Relaxed structures from a DFT study of one Br atom on free-standing monolayer h-BN with a divacancy

They can include metastable forms, forms that only their symmetry keeps from distorting, and reference structures, such as a clean host or a free molecule. Many lattices were held, and may come from another functional. Learned potentials proposed many of the starting structures, and made any amorphous part.

A sheet (35 B, 1 Br and 35 N atoms, net moment 1 μB), relaxed in r2SCAN+rVV10:
71
Lattice="14.9898 0 0 -7.4949 12.9816 0 0 0 14" pbc="T T F"
N 9.351 1.811 6.023
B 8.111 2.53 6.023
B 10.61 2.528 6.034
N 8.105 3.974 6.01
N 10.602 3.977 6.021
B 6.86 4.693 6.034
B 9.359 4.691 6.021
B 6.866 0.368 6.103
B 9.363 0.368 6.061
B 11.879 0.372 6.143
N 6.856 1.809 6.064
N 11.842 1.817 6.082
B 5.615 2.533 6.109
B 13.112 2.507 6.14
N -1.89 3.977 6.102
N 5.607 3.973 6.061
B -0.643 4.687 6.134
B 4.359 4.697 6.086
B 11.857 4.689 6.057
N -3.136 6.139 6.071
N -0.639 6.138 6.101
N 1.859 6.136 6.111
N 4.358 6.137 6.071
N 6.857 6.138 6.059
N 9.356 6.139 6.061
B -1.886 6.855 6.1
B 0.608 6.857 6.107
B 3.106 6.86 6.096
B 5.607 6.857 6.085
B 8.108 6.851 6.106
B 10.608 6.85 6.099
N -1.889 8.304 6.14
N 0.609 8.302 6.105
N 3.11 8.303 6.112
B -0.637 9.021 6.131
B 1.86 9.026 6.109
N -0.641 10.465 6.143
N 1.859 10.465 6.106
B 0.615 11.186 6.104
B 3.114 11.194 6.139
N 0.61 12.627 6.075
N 3.105 12.629 6.107
N 4.364 1.81 6.235
N 0.61 3.97 6.213
N 3.111 3.974 6.151
B 1.849 4.691 6.162
N -4.382 8.298 6.194
N 5.608 8.299 6.15
N 8.109 8.296 6.231
B -3.132 9.017 6.221
B 4.356 9.034 6.163
N 4.362 10.467 6.216
B -1.88 11.184 6.223
N -1.883 12.627 6.197
B 4.388 0.375 6.315
N -0.652 1.841 6.253
B 0.564 2.508 6.332
B 3.124 2.549 6.277
B 6.849 9.001 6.276
B 9.364 8.993 6.312
N -3.138 10.466 6.324
B 5.605 11.238 6.334
N 5.574 12.624 6.256
N 1.878 1.828 6.507
N 6.851 10.44 6.507
B -4.365 11.173 6.524
N -5.619 10.436 6.577
N -4.353 12.628 6.578
B 2.039 0.487 6.826
B 8.092 10.971 6.826
Br -6.912 12.644 7.99

A sheet (35 B, 1 Br and 35 N atoms, net moment 1 μB), relaxed in r2SCAN+rVV10:
71
Lattice="14.9898 0 0 -7.4949 12.9816 0 0 0 14" pbc="T T F"
Br -7.254 12.835 6.222
N -0.544 2.018 6.666
N 5.476 12.44 6.698
B 2.011 0.53 6.824
B 13.16 2.535 6.943
B 8.039 10.973 6.852
B 11.879 0.316 6.961
N 11.902 1.782 6.984
N 1.931 1.904 7.042
B 0.64 2.639 7.013
N -5.65 10.441 7.048
N -4.373 12.652 7.029
N 6.812 10.358 7.089
B 5.53 11.107 7.056
B -4.397 11.192 7.09
B 10.661 2.499 7.198
N -1.861 3.983 7.233
B 4.386 0.385 7.258
B 9.378 0.351 7.33
N 9.392 1.794 7.302
N 10.637 3.95 7.3
B 11.881 4.683 7.322
B 9.354 8.99 7.284
N -3.159 10.477 7.272
N -1.882 12.631 7.349
N 3.115 12.601 7.254
B 6.876 0.364 7.41
N 4.388 1.82 7.378
N 6.886 1.803 7.447
B 8.149 2.514 7.418
B 3.162 2.583 7.352
N 0.648 4.031 7.377
B -0.625 4.712 7.385
B 9.392 4.667 7.424
N -3.124 6.133 7.42
B 10.618 6.843 7.422
N -4.385 8.295 7.366
N 8.113 8.272 7.417
B -3.142 9.026 7.368
B 6.84 8.952 7.397
N 4.328 10.405 7.421
B -1.893 11.189 7.362
B 3.101 11.167 7.414
N 0.621 12.62 7.422
B 5.645 2.529 7.494
N 8.138 3.955 7.485
N 9.377 6.115 7.465
N -0.636 6.15 7.543
B 8.127 6.828 7.521
B -1.885 6.863 7.486
N -1.897 8.312 7.482
B -0.645 9.026 7.545
N -0.653 10.468 7.482
B 0.608 11.182 7.493
N 3.14 3.993 7.579
N 5.637 3.964 7.618
B 1.882 4.72 7.578
B 6.892 4.675 7.595
N 6.88 6.117 7.638
N 5.607 8.266 7.62
B 4.348 8.992 7.615
N 1.849 10.457 7.563
B 4.389 4.694 7.679
N 1.867 6.148 7.729
B 5.624 6.832 7.701
B 0.61 6.864 7.657
N 0.6 8.307 7.664
B 1.855 9.02 7.672
N 4.374 6.127 7.778
B 3.117 6.854 7.774
N 3.103 8.289 7.751
